Relaxed structures: P42/nmc ZrO2(100) on Pna21 MgGeN2(010)

3 cells of ZrO2(100) on 2 of MgGeN2(010), with [001] along [001]; the film is strained by +1.8% and −0.8% in the plane and −0.6% along its normal. The learned potential PET-MAD placed the film on the substrate, for up to three pairs of terminations. DFT then relaxed up to 6 Å on each side of the interface, with the rest of the substrate held and the rest of the film rigid, and the same atoms of each slab alone.

The strained slab of P42/nmc ZrO2(100) alone (66 O and 33 Zr atoms), relaxed in r2SCAN+rVV10:
99
Lattice="5.1618 0 0 0 10.9811 0 0 0 32" pbc="T T F"
O 2.687 3.463 6.999
O 5.123 3.462 7.042
O 2.686 7.123 6.999
O 5.123 7.123 7.042
O 2.686 10.783 6.999
O 5.123 10.783 7.042
Zr 3.809 1.632 7.306
Zr 3.809 5.293 7.306
Zr 3.809 8.953 7.306
Zr 1.277 3.463 8.584
Zr 1.277 7.123 8.584
Zr 1.277 10.783 8.584
O 2.474 1.632 8.837
O 5.096 1.632 8.839
O 2.474 5.293 8.837
O 5.096 5.293 8.839
O 2.474 8.953 8.837
O 5.096 8.953 8.839
O 0.623 3.463 10.605
O 0.623 7.123 10.605
O 0.623 10.783 10.605
Zr 4.154 1.633 10.739
Zr 4.154 5.293 10.739
Zr 4.154 8.953 10.739
O 3.225 3.463 10.75
O 3.225 7.123 10.75
O 3.225 10.783 10.75
O 0.089 1.633 12.425
O 2.66 1.633 12.426
Zr 1.649 3.462 12.426
O 0.089 5.294 12.425
O 2.66 5.293 12.426
Zr 1.649 7.123 12.426
O 0.089 8.954 12.425
O 2.66 8.953 12.426
Zr 1.649 10.783 12.426
Zr 4.212 1.628 14.213
O 0.607 3.455 14.213
O 3.198 3.457 14.212
Zr 4.212 5.289 14.213
O 0.607 7.115 14.213
O 3.198 7.118 14.212
Zr 4.212 8.949 14.213
O 0.607 10.775 14.213
O 3.198 10.778 14.212
O 0.089 1.633 15.999
O 2.66 1.633 16
Zr 1.649 3.462 15.999
O 0.089 5.294 15.999
O 2.66 5.293 16
Zr 1.649 7.123 15.999
O 0.089 8.954 15.999
O 2.66 8.953 16
Zr 1.649 10.783 15.999
Zr 4.212 1.628 17.787
O 0.607 3.455 17.786
O 3.198 3.457 17.786
Zr 4.212 5.289 17.787
O 0.607 7.115 17.786
O 3.198 7.118 17.786
Zr 4.212 8.949 17.787
O 0.607 10.775 17.786
O 3.198 10.778 17.786
O 0.089 1.633 19.573
O 2.66 1.633 19.574
Zr 1.649 3.462 19.573
O 0.089 5.294 19.573
O 2.66 5.293 19.574
Zr 1.649 7.123 19.573
O 0.089 8.954 19.573
O 2.66 8.953 19.574
Zr 1.649 10.783 19.573
O 3.233 3.464 21.245
O 3.233 7.124 21.245
O 3.233 10.784 21.245
Zr 4.157 1.635 21.252
Zr 4.157 5.295 21.252
Zr 4.157 8.956 21.252
O 0.632 3.462 21.396
O 0.632 7.122 21.396
O 0.632 10.782 21.396
O 2.452 1.632 23.179
O 5.071 1.632 23.159
O 2.452 5.292 23.179
O 5.071 5.292 23.159
O 2.452 8.953 23.179
O 5.071 8.953 23.159
Zr 1.268 3.462 23.425
Zr 1.268 7.122 23.425
Zr 1.268 10.783 23.425
Zr 3.801 1.632 24.701
Zr 3.801 5.293 24.701
Zr 3.801 8.953 24.701
O 2.691 3.462 25.017
O 5.123 3.463 24.974
O 2.691 7.122 25.017
O 5.123 7.123 24.974
O 2.691 10.783 25.017
O 5.123 10.784 24.974

The interface (24 Ge, 24 Mg, 48 N, 66 O and 33 Zr atoms), relaxed in r2SCAN+rVV10:
195
Lattice="5.1618 0 0 0 10.9811 0 0 0 51.84" pbc="T T F"
N 3.082 2.248 6.671
N 3.082 7.739 6.671
Mg 5.083 2.253 6.83
Mg 5.083 7.743 6.83
N 0.708 0.36 6.947
N 0.708 5.85 6.947
Ge 2.46 0.684 7.107
Ge 2.46 6.175 7.107
Mg 2.57 3.246 8.399
N 3.285 5.142 8.351
Mg 2.57 8.737 8.399
N 3.285 10.633 8.351
Ge 5.141 5.087 8.456
Ge 5.141 10.577 8.456
N 0.475 3.3 8.565
N 0.475 8.79 8.565
N 0.487 0.559 9.982
N 0.487 6.05 9.982
Ge 5.115 2.349 10.094
Ge 5.115 7.84 10.094
Mg 2.586 0.473 10.152
N 3.26 2.425 10.214
Mg 2.586 5.964 10.152
N 3.26 7.916 10.214
N 0.681 3.075 11.631
N 0.681 8.566 11.631
Mg 0 5.024 11.736
Mg 0 10.514 11.736
Ge 2.541 3.15 11.754
Ge 2.541 8.641 11.754
N 3.069 4.941 11.869
N 3.069 10.431 11.869
N 3.069 2.195 13.275
N 3.069 7.686 13.275
Ge 2.541 0.405 13.391
Mg 0 2.278 13.408
Ge 2.541 5.896 13.391
Mg 0 7.769 13.408
N 0.681 0.33 13.513
N 0.681 5.82 13.513
N 3.262 5.161 14.928
N 3.262 10.651 14.928
Mg 2.58 3.212 15.033
Mg 2.58 8.703 15.033
Ge 5.122 5.086 15.05
Ge 5.122 10.576 15.05
N 0.488 3.295 15.166
N 0.488 8.786 15.166
N 0.488 0.55 16.572
N 0.488 6.04 16.572
Mg 2.58 0.467 16.705
Ge 5.122 2.34 16.687
Mg 2.58 5.957 16.705
Ge 5.122 7.831 16.687
N 3.262 2.415 16.81
N 3.262 7.906 16.81
N 0.681 3.075 18.224
N 0.681 8.566 18.224
Ge 2.541 3.15 18.347
Mg 0 5.024 18.329
Ge 2.541 8.641 18.347
Mg 0 10.514 18.329
N 3.069 4.941 18.462
N 3.069 10.431 18.462
N 3.069 2.195 19.868
N 3.069 7.686 19.868
Ge 2.541 0.405 19.984
Mg 0 2.278 20.001
Ge 2.541 5.896 19.984
Mg 0 7.769 20.001
N 0.684 0.328 20.11
N 0.683 5.833 20.121
N 3.27 10.617 21.507
Mg 2.547 3.265 21.578
N 3.257 5.225 21.565
Mg 2.61 8.666 21.611
N 0.455 3.319 21.701
Ge 5.121 5.105 21.668
Ge 5.13 10.592 21.655
N 0.511 8.794 21.758
Mg 2.574 0.544 23.223
N 0.489 0.594 23.154
Ge 5.062 2.395 23.243
N 0.511 6.057 23.215
N 3.212 2.417 23.302
Ge 0.054 7.84 23.29
Mg 2.616 5.905 23.472
N 3.349 7.895 23.504
Ge 2.534 9.044 24.65
N 0.578 3.242 24.668
Ge 2.363 3.159 24.748
N 0.799 8.634 24.779
Mg 0.104 10.56 24.959
N 3.155 10.665 25.027
Mg 5.157 5.152 25.057
N 3.091 4.767 25.203
O 2.544 2.301 26.369
O 0.107 10.519 26.923
O 4.734 5.924 27.029
Zr 3.494 0.58 27.173
Zr 3.431 4.106 27.274
O 2.635 9.498 27.431
O 4.688 2.343 27.455
O 2.206 5.949 27.539
Zr 3.358 7.577 27.515
Zr 0.966 9.805 28.696
O 2.129 0.718 28.811
O 2.126 3.817 28.891
Zr 0.735 5.987 28.933
O 4.812 7.922 28.853
O 4.704 4.284 29.108
O 4.706 0.357 29.204
Zr 0.563 2.297 29.17
O 2.135 7.795 29.156
O 1.635 9.84 30.701
Zr 3.217 0.468 30.797
O 4.316 2.346 30.774
Zr 3.201 4.176 30.782
O 1.675 5.797 30.765
O 4.248 6.065 30.831
O 1.772 2.304 30.903
Zr 3.275 7.863 30.895
O 4.17 9.62 31.039
O 2.189 0.502 32.597
O 4.781 0.501 32.598
Zr 0.63 2.331 32.597
O 2.189 4.162 32.597
O 4.781 4.161 32.598
Zr 0.63 5.991 32.597
O 2.189 7.823 32.597
O 4.781 7.822 32.598
Zr 0.63 9.652 32.597
Zr 3.229 0.497 34.385
O 1.672 2.323 34.385
O 4.242 2.326 34.384
Zr 3.229 4.157 34.385
O 1.672 5.983 34.385
O 4.242 5.986 34.384
Zr 3.229 7.817 34.385
O 1.672 9.644 34.385
O 4.242 9.646 34.384
O 2.189 0.502 36.171
O 4.781 0.501 36.172
Zr 0.63 2.331 36.171
O 2.189 4.162 36.171
O 4.781 4.161 36.172
Zr 0.63 5.991 36.171
O 2.189 7.823 36.171
O 4.781 7.822 36.172
Zr 0.63 9.652 36.171
Zr 3.229 0.497 37.959
O 1.672 2.323 37.958
O 4.242 2.326 37.958
Zr 3.229 4.157 37.959
O 1.672 5.983 37.958
O 4.242 5.986 37.958
Zr 3.229 7.817 37.959
O 1.672 9.644 37.958
O 4.242 9.646 37.958
O 2.189 0.502 39.745
O 4.781 0.501 39.745
Zr 0.63 2.331 39.745
O 2.189 4.162 39.745
O 4.781 4.161 39.745
Zr 0.63 5.991 39.745
O 2.189 7.823 39.745
O 4.781 7.822 39.745
Zr 0.63 9.652 39.745
Zr 3.284 0.503 41.424
O 4.208 2.332 41.416
Zr 3.284 4.164 41.424
O 4.208 5.992 41.416
Zr 3.284 7.824 41.424
O 4.208 9.653 41.416
O 1.647 2.33 41.568
O 1.647 5.99 41.568
O 1.647 9.651 41.568
O 2.37 0.5 43.331
O 2.37 4.161 43.331
O 2.37 7.821 43.331
O 4.989 0.5 43.351
O 4.989 4.161 43.351
O 4.989 7.821 43.351
Zr 1.011 2.33 43.597
Zr 1.011 5.991 43.597
Zr 1.011 9.651 43.597
Zr 3.64 0.501 44.873
Zr 3.64 4.161 44.873
Zr 3.64 7.822 44.873
O 2.317 2.332 45.146
O 2.317 5.992 45.146
O 2.317 9.652 45.146
O 4.75 2.331 45.189
O 4.75 5.991 45.189
O 4.75 9.651 45.189
